Relaxed crystal structures

Ti2TaC3 (P-3m1), relaxed in r2SCAN:
{"group": "P-3m1", "cell": {"a": 3.1, "c": 7.561}, "sites": [["Ta", "1a", 0, 0, 0], ["Ti", "2d", "1/3", "2/3", 0.6621], ["C", "2d", "1/3", "2/3", 0.1696], ["C", "1b", 0, 0, 0.5]]}

Ti3C2O2 (R-3m), relaxed in r2SCAN:
{"group": "R-3m", "cell": {"a": 3.028, "c": 29.3}, "sites": [["Ti", "3a", 0, 0, 0], ["Ti", "6c", 0, 0, 0.421], ["C", "6c", 0, 0, 0.2905], ["O", "6c", 0, 0, 0.1181]]}

Ti5C4O2 (R-3m), relaxed in r2SCAN:
{"group": "R-3m", "cell": {"a": 3.039, "c": 44.305}, "sites": [["Ti", "3a", 0, 0, 0], ["Ti", "6c", 0, 0, 0.2766], ["Ti", "6c", 0, 0, 0.4479], ["C", "6c", 0, 0, 0.3617], ["C", "6c", 0, 0, 0.0849], ["O", "6c", 0, 0, 0.1987]]}

Ti5C4O2 (C2/m), relaxed in r2SCAN:
{"group": "C2/m", "cell": {"a": 10.149, "b": 3.019, "c": 8.308, "beta": 112.31}, "sites": [["Ti", "4i", 0.3581, 0, 0.1627], ["Ti", "4i", 0.6738, 0, 0.3239], ["Ti", "2c", 0, 0, 0.5], ["O", "4i", 0.7069, 0, 0.0997], ["C", "4i", 0.0116, 0, 0.2471], ["C", "4i", 0.3364, 0, 0.4122]]}

Ti5C4O2 (P-3m1), relaxed in r2SCAN:
{"group": "P-3m1", "cell": {"a": 3.041, "c": 14.531}, "sites": [["Ti", "1a", 0, 0, 0], ["Ti", "2d", "1/3", "2/3", 0.827], ["Ti", "2d", "1/3", "2/3", 0.349], ["C", "2d", "1/3", "2/3", 0.0864], ["C", "2c", 0, 0, 0.2587], ["O", "2d", "1/3", "2/3", 0.5902]]}
